Relaxed structures from a DFT study of Ru on Al's site at the 1/2⟨110⟩ edge dislocation in Al (Fm-3m)

They can include metastable forms and reference structures, such as a clean host or a free molecule. Learned potentials proposed many of the starting structures, and made any amorphous part.

The defect in the dipole's cell (Al743Ru), relaxed in PBEsol with the first 506 atoms held:
744
Lattice="44.2214 0 0 0.0733 27.8419 2.4589 0 0 9.8355" pbc="T T T"
Al 5.705 1.381 0.748
Al 17.616 1.38 0.744
Al 8.663 1.494 0.717
Al 11.652 1.538 0.703
Al 14.649 1.497 0.713
Al 29.39 0.795 0.841
Al 26.454 0.918 0.82
Al 23.516 1.069 0.798
Al 44.054 1.094 0.795
Al 2.763 1.239 0.775
Al 20.571 1.227 0.774
Al 29.549 7.71 0.784
Al 32.38 7.662 0.786
Al 35.214 7.672 0.785
Al 38.047 7.735 0.78
Al 26.724 7.805 0.781
Al 40.875 7.838 0.775
Al 23.913 7.932 0.781
Al 43.688 7.966 0.775
Al 2.254 8.104 0.787
Al 21.132 8.079 0.795
Al 18.395 8.247 0.841
Al 4.997 8.258 0.827
Al 7.69 8.405 0.917
Al 15.707 8.394 0.939
Al 10.361 8.413 1.019
Al 13.035 8.398 1.031
Al 7.086 3.719 1.524
Al 16.238 3.718 1.517
Al 10.112 3.793 1.476
Al 13.195 3.79 1.47
Al 33.798 3.027 1.644
Al 27.994 3.139 1.628
Al 30.898 3.052 1.641
Al 36.697 3.073 1.636
Al 39.597 3.172 1.621
Al 25.085 3.265 1.61
Al 42.499 3.298 1.605
Al 1.188 3.435 1.587
Al 22.164 3.411 1.589
Al 4.118 3.578 1.564
Al 19.221 3.568 1.561
Al 30.992 10.008 1.591
Al 28.193 10.083 1.593
Al 25.406 10.202 1.598
Al 0.751 10.38 1.605
Al 22.637 10.352 1.61
Al 3.505 10.539 1.625
Al 19.889 10.521 1.634
Al 25.61 17.272 1.602
Al 22.864 17.443 1.628
Al 20.097 17.596 1.641
Al 6.101 17.719 1.649
Al 17.312 17.719 1.646
Al 8.904 17.8 1.65
Al 11.71 17.828 1.65
Al 14.514 17.8 1.649
Al 6.241 10.697 1.658
Al 17.155 10.689 1.668
Al 8.977 10.79 1.696
Al 11.7 10.8 1.716
Al 14.421 10.78 1.704
Al 11.655 6.036 2.095
Al 8.524 6.027 2.199
Al 14.783 6.018 2.173
Al 5.454 5.922 2.335
Al 17.883 5.912 2.322
Al 32.364 5.342 2.441
Al 29.497 5.393 2.436
Al 35.23 5.352 2.439
Al 38.097 5.42 2.431
Al 26.625 5.492 2.425
Al 40.967 5.527 2.42
Al 23.745 5.62 2.411
Al 43.842 5.652 2.407
Al 2.512 5.784 2.388
Al 20.845 5.761 2.386
Al 26.855 12.482 2.41
Al 24.095 12.63 2.425
Al 21.346 12.799 2.448
Al 24.37 19.717 2.442
Al 22.008 26.727 2.445
Al 4.394 26.88 2.424
Al 19.069 26.879 2.423
Al 7.321 27.003 2.404
Al 16.133 27.007 2.401
Al 4.802 12.976 2.467
Al 18.598 12.964 2.473
Al 7.563 13.094 2.491
Al 10.326 13.146 2.512
Al 13.083 13.143 2.515
Al 15.841 13.085 2.497
Al 21.592 19.866 2.459
Al 18.784 19.995 2.46
Al 7.463 20.091 2.46
Al 10.297 20.148 2.455
Al 13.13 20.15 2.454
Al 15.961 20.096 2.456
Al 27.911 26.417 2.5
Al 24.955 26.569 2.469
Al 22.045 1.147 3.245
Al 1.297 1.166 3.244
Al 4.233 1.311 3.221
Al 19.095 1.305 3.219
Al 7.181 1.444 3.191
Al 16.135 1.446 3.186
Al 10.153 1.526 3.166
Al 13.155 1.528 3.164
Al 30.964 7.679 3.245
Al 33.797 7.66 3.245
Al 36.631 7.697 3.241
Al 28.135 7.753 3.241
Al 39.463 7.782 3.236
Al 25.316 7.866 3.239
Al 42.284 7.9 3.233
Al 0.865 8.034 3.237
Al 22.517 8.003 3.244
Al 25.527 14.91 3.235
Al 30.859 0.752 3.307
Al 27.922 0.852 3.29
Al 24.986 0.992 3.268
Al 3.632 8.179 3.261
Al 19.757 8.16 3.271
Al 6.349 8.34 3.325
Al 17.047 8.333 3.343
Al 22.78 15.08 3.26
Al 20.027 15.244 3.281
Al 6.145 15.385 3.292
Al 17.263 15.379 3.293
Al 8.927 15.467 3.3
Al 11.709 15.494 3.305
Al 14.488 15.464 3.302
Al 26.151 21.96 3.344
Al 23.22 22.108 3.301
Al 20.329 22.245 3.282
Al 5.983 22.359 3.272
Al 8.851 22.444 3.263
Al 14.583 22.448 3.261
Al 17.453 22.364 3.269
Al 11.717 22.477 3.258
Al 9.027 8.428 3.433
Al 11.697 8.394 3.499
Al 14.37 8.41 3.452
Al 11.652 3.796 3.923
Al 2.65 3.506 4.036
Al 20.697 3.488 4.035
Al 17.735 3.647 4
Al 5.596 3.651 4.005
Al 8.59 3.769 3.958
Al 14.726 3.768 3.95
Al 32.348 3.03 4.102
Al 35.247 3.042 4.1
Al 29.447 3.089 4.094
Al 38.147 3.118 4.088
Al 26.541 3.199 4.078
Al 41.047 3.233 4.072
Al 23.627 3.337 4.059
Al 43.952 3.366 4.055
Al 29.592 10.04 4.051
Al 26.798 10.138 4.054
Al 24.019 10.274 4.062
Al 21.261 10.434 4.079
Al 2.13 10.458 4.072
Al 4.874 10.62 4.099
Al 18.521 10.609 4.109
Al 15.787 10.747 4.146
Al 7.609 10.757 4.136
Al 24.239 17.359 4.075
Al 21.483 17.522 4.095
Al 18.706 17.662 4.103
Al 7.502 17.765 4.108
Al 10.307 17.821 4.109
Al 13.113 17.821 4.108
Al 15.914 17.766 4.107
Al 24.828 24.307 4.126
Al 21.895 24.46 4.102
Al 4.472 24.598 4.084
Al 18.979 24.6 4.082
Al 7.372 24.71 4.068
Al 16.072 24.715 4.065
Al 10.271 24.779 4.057
Al 13.17 24.782 4.056
Al 10.341 10.801 4.169
Al 13.059 10.794 4.173
Al 10.096 6.039 4.586
Al 13.213 6.032 4.57
Al 6.968 5.985 4.738
Al 16.353 5.978 4.715
Al 19.376 5.836 4.822
Al 3.973 5.853 4.828
Al 11.724 27.094 4.846
Al 33.797 5.339 4.899
Al 28.062 5.438 4.89
Al 30.931 5.361 4.898
Al 36.663 5.38 4.894
Al 39.532 5.47 4.885
Al 25.187 5.554 4.878
Al 42.403 5.588 4.873
Al 1.063 5.718 4.858
Al 22.299 5.689 4.859
Al 28.239 12.423 4.863
Al 25.473 12.552 4.875
Al 22.72 12.714 4.894
Al 3.424 12.899 4.914
Al 19.973 12.884 4.919
Al 6.181 13.042 4.938
Al 17.221 13.032 4.944
Al 25.742 19.634 4.881
Al 22.986 19.793 4.912
Al 20.191 19.933 4.919
Al 6.047 20.046 4.921
Al 17.374 20.05 4.917
Al 8.88 20.126 4.916
Al 14.546 20.129 4.914
Al 11.713 20.156 4.913
Al 26.432 26.49 4.943
Al 23.481 26.648 4.915
Al 2.931 26.811 4.892
Al 20.538 26.804 4.893
Al 5.857 26.946 4.872
Al 17.601 26.947 4.871
Al 8.787 27.05 4.854
Al 14.664 27.054 4.852
Al 8.945 13.128 4.961
Al 14.462 13.121 4.967
Al 11.705 13.151 4.976
Al 8.663 1.494 5.635
Al 11.652 1.538 5.621
Al 14.649 1.497 5.631
Al 26.454 0.919 5.738
Al 23.516 1.069 5.716
Al 44.054 1.094 5.713
Al 2.763 1.239 5.692
Al 20.571 1.227 5.692
Al 5.705 1.381 5.666
Al 17.616 1.38 5.662
Al 29.549 7.71 5.702
Al 32.38 7.662 5.704
Al 35.214 7.672 5.702
Al 38.047 7.735 5.698
Al 26.724 7.805 5.698
Al 40.875 7.838 5.693
Al 23.913 7.932 5.698
Al 43.688 7.966 5.693
Al 2.254 8.104 5.704
Al 21.132 8.079 5.712
Al 4.997 8.258 5.745
Al 26.903 14.833 5.681
Al 24.154 14.994 5.707
Al 21.405 15.164 5.73
Al 4.758 15.325 5.746
Al 18.647 15.317 5.747
Al 21.772 22.178 5.749
Al 4.548 22.304 5.736
Al 18.89 22.308 5.734
Al 7.418 22.407 5.726
Al 16.018 22.412 5.723
Al 10.284 22.468 5.719
Al 13.15 22.47 5.718
Al 29.39 0.795 5.759
Al 18.395 8.247 5.759
Al 7.69 8.405 5.835
Al 7.536 15.433 5.756
Al 15.876 15.428 5.757
Al 10.318 15.488 5.762
Al 13.099 15.486 5.763
Al 24.678 22.036 5.776
Al 10.361 8.413 5.937
Al 13.035 8.397 5.948
Al 15.707 8.394 5.856
Al 7.086 3.719 6.442
Al 16.238 3.718 6.435
Al 10.112 3.792 6.393
Al 13.195 3.789 6.388
Al 27.994 3.139 6.546
Al 39.597 3.172 6.539
Al 25.085 3.265 6.528
Al 42.499 3.298 6.522
Al 1.188 3.435 6.505
Al 22.164 3.411 6.507
Al 4.118 3.578 6.481
Al 19.221 3.568 6.479
Al 30.992 10.008 6.509
Al 28.193 10.083 6.511
Al 25.406 10.202 6.516
Al 0.751 10.38 6.522
Al 22.637 10.352 6.528
Al 3.505 10.539 6.543
Al 25.61 17.272 6.52
Al 22.864 17.443 6.545
Al 20.435 24.532 6.55
Al 5.922 24.658 6.534
Al 17.525 24.662 6.532
Al 8.822 24.752 6.52
Al 11.72 24.79 6.514
Al 14.621 24.756 6.518
Al 33.798 3.027 6.561
Al 30.898 3.052 6.558
Al 36.697 3.073 6.554
Al 19.889 10.521 6.552
Al 6.241 10.697 6.576
Al 17.155 10.689 6.586
Al 8.977 10.79 6.614
Al 11.7 10.8 6.634
Al 14.421 10.78 6.622
Al 20.097 17.596 6.559
Al 6.101 17.719 6.567
Al 17.312 17.719 6.564
Al 8.904 17.8 6.567
Al 11.71 17.828 6.567
Al 14.514 17.8 6.566
Al 26.307 24.227 6.601
Al 23.359 24.385 6.572
Al 11.655 6.036 7.013
Al 8.525 6.027 7.116
Al 14.782 6.018 7.09
Al 17.883 5.912 7.24
Al 38.097 5.42 7.349
Al 26.625 5.492 7.343
Al 40.967 5.527 7.338
Al 23.745 5.62 7.328
Al 43.842 5.652 7.325
Al 2.512 5.784 7.306
Al 20.845 5.761 7.304
Al 5.454 5.922 7.253
Al 26.855 12.481 7.327
Al 24.095 12.63 7.343
Al 4.394 26.88 7.342
Al 19.069 26.879 7.341
Al 7.321 27.003 7.321
Al 16.133 27.007 7.319
Al 10.255 27.081 7.307
Al 13.195 27.084 7.307
Al 32.364 5.342 7.358
Al 29.497 5.393 7.354
Al 35.23 5.352 7.356
Al 21.346 12.799 7.365
Al 4.802 12.976 7.385
Al 18.598 12.964 7.391
Al 7.563 13.094 7.408
Al 10.326 13.146 7.43
Al 13.083 13.143 7.433
Al 15.841 13.085 7.415
Al 24.37 19.717 7.36
Al 21.592 19.866 7.376
Al 18.784 19.995 7.377
Al 7.463 20.091 7.377
Al 10.297 20.148 7.373
Al 13.13 20.15 7.372
Al 15.961 20.096 7.374
Al 27.911 26.417 7.418
Al 24.955 26.569 7.387
Al 22.008 26.727 7.363
Al 4.233 1.311 8.139
Al 19.095 1.305 8.136
Al 7.181 1.444 8.108
Al 16.135 1.446 8.104
Al 10.153 1.526 8.083
Al 13.154 1.528 8.081
Al 30.859 0.752 8.224
Al 27.922 0.852 8.207
Al 24.986 0.992 8.185
Al 22.045 1.147 8.163
Al 1.297 1.166 8.161
Al 30.964 7.68 8.162
Al 33.797 7.66 8.162
Al 36.631 7.697 8.159
Al 28.135 7.753 8.158
Al 39.463 7.782 8.153
Al 25.316 7.866 8.156
Al 42.284 7.9 8.15
Al 0.865 8.034 8.155
Al 22.518 8.003 8.161
Al 3.632 8.179 8.178
Al 19.757 8.159 8.188
Al 6.349 8.34 8.242
Al 25.527 14.91 8.153
Al 22.78 15.08 8.178
Al 20.027 15.244 8.198
Al 6.145 15.385 8.21
Al 17.263 15.379 8.211
Al 8.927 15.467 8.218
Al 11.709 15.494 8.223
Al 14.488 15.464 8.22
Al 23.22 22.108 8.219
Al 20.329 22.245 8.2
Al 5.983 22.359 8.19
Al 8.851 22.444 8.18
Al 14.583 22.448 8.178
Al 17.453 22.364 8.187
Al 11.717 22.477 8.176
Al 17.047 8.334 8.26
Al 26.151 21.96 8.262
Al 9.026 8.428 8.35
Al 11.697 8.394 8.416
Al 14.37 8.41 8.369
Al 11.652 3.796 8.841
Al 17.735 3.647 8.917
Al 5.597 3.651 8.922
Al 8.59 3.769 8.875
Al 14.726 3.768 8.867
Al 32.348 3.03 9.02
Al 35.247 3.042 9.017
Al 29.447 3.089 9.011
Al 38.147 3.118 9.005
Al 26.541 3.199 8.996
Al 41.047 3.233 8.989
Al 23.627 3.337 8.976
Al 43.952 3.366 8.972
Al 2.649 3.506 8.953
Al 20.697 3.488 8.953
Al 29.592 10.04 8.968
Al 26.798 10.138 8.971
Al 24.019 10.274 8.979
Al 21.261 10.434 8.996
Al 2.13 10.458 8.99
Al 4.874 10.62 9.017
Al 18.522 10.609 9.026
Al 24.239 17.359 8.993
Al 21.483 17.522 9.012
Al 18.706 17.662 9.021
Al 7.502 17.765 9.025
Al 10.307 17.821 9.026
Al 13.113 17.821 9.025
Al 15.914 17.766 9.024
Al 24.828 24.307 9.044
Al 21.895 24.46 9.019
Al 4.472 24.598 9.001
Al 18.979 24.6 8.999
Al 7.372 24.71 8.985
Al 16.072 24.715 8.983
Al 10.271 24.779 8.975
Al 13.17 24.782 8.974
Al 15.787 10.747 9.063
Al 7.609 10.757 9.053
Al 10.341 10.801 9.086
Al 13.059 10.794 9.09
Al 10.095 6.039 9.503
Al 13.213 6.032 9.488
Al 16.352 5.978 9.631
Al 19.376 5.836 9.739
Al 3.973 5.853 9.745
Al 6.968 5.985 9.654
Al 33.797 5.339 9.816
Al 28.062 5.438 9.807
Al 30.931 5.361 9.815
Al 36.663 5.38 9.811
Al 39.532 5.47 9.802
Al 25.187 5.554 9.795
Al 42.403 5.588 9.79
Al 1.063 5.718 9.775
Al 22.299 5.689 9.777
Al 28.239 12.423 9.78
Al 25.473 12.552 9.792
Al 22.72 12.714 9.812
Al 3.424 12.899 9.832
Al 19.973 12.884 9.837
Al 25.742 19.634 9.798
Al 22.986 19.793 9.829
Al 20.191 19.933 9.836
Al 6.047 20.046 9.838
Al 17.374 20.05 9.834
Al 8.88 20.126 9.833
Al 14.546 20.129 9.831
Al 11.713 20.156 9.83
Al 23.481 26.648 9.833
Al 2.931 26.811 9.81
Al 20.538 26.804 9.81
Al 5.857 26.946 9.79
Al 17.601 26.948 9.788
Al 8.787 27.05 9.771
Al 11.724 27.094 9.764
Al 14.664 27.054 9.77
Al 6.181 13.042 9.855
Al 17.221 13.032 9.861
Al 8.945 13.128 9.878
Al 14.462 13.122 9.884
Al 11.705 13.151 9.893
Al 26.432 26.49 9.86
Al 26.903 14.833 10.599
Al 24.154 14.994 10.624
Al 21.405 15.164 10.648
Al 7.418 22.407 10.643
Al 16.018 22.412 10.64
Al 10.284 22.468 10.636
Al 13.15 22.47 10.635
Al 4.758 15.325 10.664
Al 18.647 15.317 10.664
Al 7.536 15.433 10.673
Al 15.876 15.428 10.674
Al 10.318 15.488 10.68
Al 13.099 15.486 10.681
Al 24.677 22.036 10.693
Al 21.772 22.178 10.667
Al 4.548 22.304 10.654
Al 18.89 22.308 10.651
Al 17.525 24.662 11.449
Al 8.822 24.751 11.437
Al 11.72 24.79 11.431
Al 14.621 24.756 11.435
Al 26.307 24.227 11.519
Al 23.359 24.385 11.489
Al 20.435 24.532 11.468
Al 5.922 24.658 11.452
Al 10.255 27.081 12.225
Al 13.195 27.084 12.224
Al 35.275 0.732 0.848
Al 38.196 0.819 0.831
Al 41.12 0.942 0.811
Al 32.335 0.724 0.851
Al 31.094 17.038 1.537
Al 33.829 17.039 1.542
Al 33.797 9.992 1.589
Al 36.604 10.025 1.591
Al 39.402 10.111 1.592
Al 42.194 10.239 1.594
Al 28.35 17.112 1.569
Al 36.537 17.083 1.571
Al 39.238 17.2 1.586
Al 41.971 17.317 1.627
Al 0.52 17.462 1.634
Al 3.303 17.6 1.645
Al 32.498 19.422 2.209
Al 35.225 19.458 2.238
Ru 37.814 19.295 2.318
Al 29.805 19.411 2.296
Al 32.407 12.329 2.393
Al 35.191 12.336 2.399
Al 29.628 12.379 2.399
Al 37.967 12.426 2.403
Al 40.737 12.516 2.414
Al 43.509 12.658 2.424
Al 2.046 12.821 2.444
Al 27.11 19.546 2.393
Al 40.41 19.602 2.416
Al 1.467 26.739 2.442
Al 43.222 19.738 2.453
Al 1.806 19.869 2.464
Al 4.63 19.992 2.463
Al 30.879 26.313 2.528
Al 33.889 26.265 2.534
Al 36.868 26.293 2.518
Al 39.8 26.422 2.482
Al 42.756 26.594 2.463
Al 31.042 14.691 3.19
Al 33.795 14.666 3.184
Al 36.558 14.734 3.201
Al 28.282 14.771 3.21
Al 39.316 14.836 3.222
Al 42.083 14.929 3.245
Al 33.807 0.717 3.312
Al 36.738 0.769 3.302
Al 39.66 0.878 3.277
Al 42.585 1.018 3.26
Al 0.611 15.101 3.264
Al 3.372 15.257 3.281
Al 41.527 21.969 3.303
Al 0.228 22.113 3.292
Al 3.11 22.243 3.281
Al 38.498 21.679 3.378
Al 29.187 21.824 3.462
Al 32.298 21.783 3.599
Al 35.304 21.822 3.637
Al 32.394 9.992 4.049
Al 35.199 9.999 4.048
Al 38.004 10.061 4.047
Al 32.439 17.02 3.994
Al 35.137 17.01 4.01
Al 29.717 17.062 4.011
Al 37.881 17.134 3.982
Al 26.979 17.187 4.045
Al 40.804 10.168 4.051
Al 43.586 10.306 4.056
Al 40.655 17.185 4.069
Al 43.376 17.379 4.091
Al 1.913 17.535 4.099
Al 4.7 17.664 4.107
Al 39.9 24.134 4.124
Al 42.865 24.319 4.115
Al 1.567 24.465 4.097
Al 30.804 24.045 4.215
Al 36.954 24.001 4.185
Al 27.791 24.15 4.164
Al 33.834 24.049 4.252
Al 36.508 19.461 4.616
Al 31.143 19.406 4.704
Al 33.832 19.428 4.651
Al 39.142 19.429 4.797
Al 28.456 19.463 4.809
Al 31.016 12.346 4.855
Al 33.797 12.326 4.853
Al 36.579 12.357 4.855
Al 39.356 12.447 4.862
Al 42.127 12.582 4.878
Al 0.667 12.739 4.894
Al 41.837 19.643 4.889
Al 0.405 19.805 4.919
Al 3.217 19.933 4.922
Al 41.273 26.502 4.92
Al 44.22 26.664 4.908
Al 32.363 26.296 5.005
Al 35.385 26.279 4.991
Al 29.388 26.358 4.977
Al 38.337 26.367 4.958
Al 32.415 14.669 5.644
Al 41.124 0.948 5.727
Al 29.659 14.721 5.658
Al 35.176 14.673 5.652
Al 37.939 14.732 5.667
Al 40.702 14.855 5.698
Al 43.456 15.018 5.717
Al 1.991 15.181 5.732
Al 42.986 22.033 5.745
Al 1.672 22.18 5.744
Al 32.332 0.724 5.771
Al 35.273 0.733 5.768
Al 38.198 0.815 5.751
Al 27.649 21.884 5.849
Al 40.026 21.863 5.777
Al 30.756 21.792 6.006
Al 36.983 21.775 5.981
Al 33.832 21.777 6.11
Al 36.526 17.057 6.416
Al 33.797 9.989 6.507
Al 36.604 10.025 6.507
Al 39.404 10.112 6.508
Al 42.198 10.233 6.512
Al 31.082 17.033 6.459
Al 33.798 17.014 6.454
Al 28.346 17.111 6.487
Al 39.257 17.14 6.469
Al 41.997 17.3 6.544
Al 3.021 24.534 6.549
Al 0.527 17.459 6.556
Al 3.307 17.6 6.561
Al 29.295 24.083 6.646
Al 38.437 24.089 6.622
Al 41.393 24.24 6.565
Al 0.112 24.394 6.56
Al 32.336 24.026 6.714
Al 35.415 24.005 6.677
Al 32.474 19.416 7.132
Al 35.153 19.402 7.109
Al 29.794 19.412 7.217
Al 32.407 12.329 7.313
Al 35.188 12.33 7.316
Al 29.628 12.38 7.319
Al 37.969 12.398 7.32
Al 40.743 12.505 7.333
Al 43.507 12.662 7.344
Al 37.811 19.411 7.255
Al 27.105 19.545 7.311
Al 2.045 12.822 7.363
Al 40.493 19.578 7.359
Al 43.242 19.732 7.373
Al 1.816 19.868 7.38
Al 4.631 19.992 7.381
Al 36.864 26.311 7.441
Al 39.812 26.44 7.397
Al 42.753 26.591 7.368
Al 1.466 26.739 7.357
Al 30.877 26.31 7.455
Al 33.883 26.269 7.462
Al 31.04 14.694 8.109
Al 33.796 14.663 8.099
Al 36.557 14.69 8.114
Al 28.28 14.771 8.128
Al 39.326 14.778 8.142
Al 33.801 0.719 8.229
Al 36.736 0.769 8.222
Al 39.66 0.879 8.199
Al 42.589 1.021 8.18
Al 42.075 14.948 8.167
Al 0.608 15.108 8.185
Al 3.372 15.257 8.197
Al 41.568 21.988 8.207
Al 0.238 22.117 8.203
Al 3.114 22.244 8.2
Al 38.583 21.822 8.334
Al 29.185 21.827 8.377
Al 35.494 21.713 8.536
Al 32.334 21.768 8.542
Al 32.461 17.027 8.916
Al 35.177 17 8.919
Al 37.899 17.041 8.887
Al 29.721 17.063 8.93
Al 32.394 9.993 8.967
Al 35.201 10.005 8.968
Al 38.005 10.063 8.967
Al 40.801 10.173 8.97
Al 43.586 10.307 8.975
Al 26.981 17.185 8.963
Al 40.601 17.235 8.993
Al 43.349 17.393 9.017
Al 1.91 17.533 9.018
Al 4.699 17.664 9.025
Al 39.936 24.181 9.049
Al 42.88 24.335 9.021
Al 1.572 24.469 9.015
Al 30.808 24.035 9.137
Al 36.945 24.022 9.117
Al 27.792 24.151 9.081
Al 33.914 23.988 9.162
Al 31.148 19.404 9.626
Al 33.84 19.42 9.579
Al 36.503 19.291 9.69
Al 28.457 19.463 9.725
Al 33.798 12.329 9.774
Al 31.018 12.35 9.774
Al 36.582 12.364 9.778
Al 39.352 12.453 9.789
Al 42.125 12.589 9.797
Al 0.666 12.743 9.812
Al 39.103 19.531 9.844
Al 41.832 19.681 9.83
Al 0.403 19.802 9.837
Al 3.217 19.932 9.841
Al 41.287 26.518 9.846
Al 44.225 26.669 9.824
Al 32.384 26.272 9.915
Al 35.381 26.278 9.913
Al 29.39 26.356 9.894
Al 38.338 26.361 9.885
Al 29.661 14.724 10.575
Al 32.424 14.68 10.561
Al 35.177 14.673 10.57
Al 37.938 14.782 10.599
Al 40.698 14.864 10.615
Al 43.45 15.028 10.632
Al 1.991 15.181 10.65
Al 40.142 21.936 10.692
Al 43.025 22.06 10.666
Al 1.675 22.179 10.663
Al 27.648 21.884 10.766
Al 37.077 21.627 10.908
Al 30.748 21.79 10.918
Al 33.884 21.763 11.001
Al 38.428 24.018 11.536
Al 41.417 24.262 11.505
Al 0.113 24.4 11.48
Al 3.02 24.533 11.468
Al 32.339 24.019 11.608
Al 35.456 23.972 11.597
Al 29.289 24.085 11.567
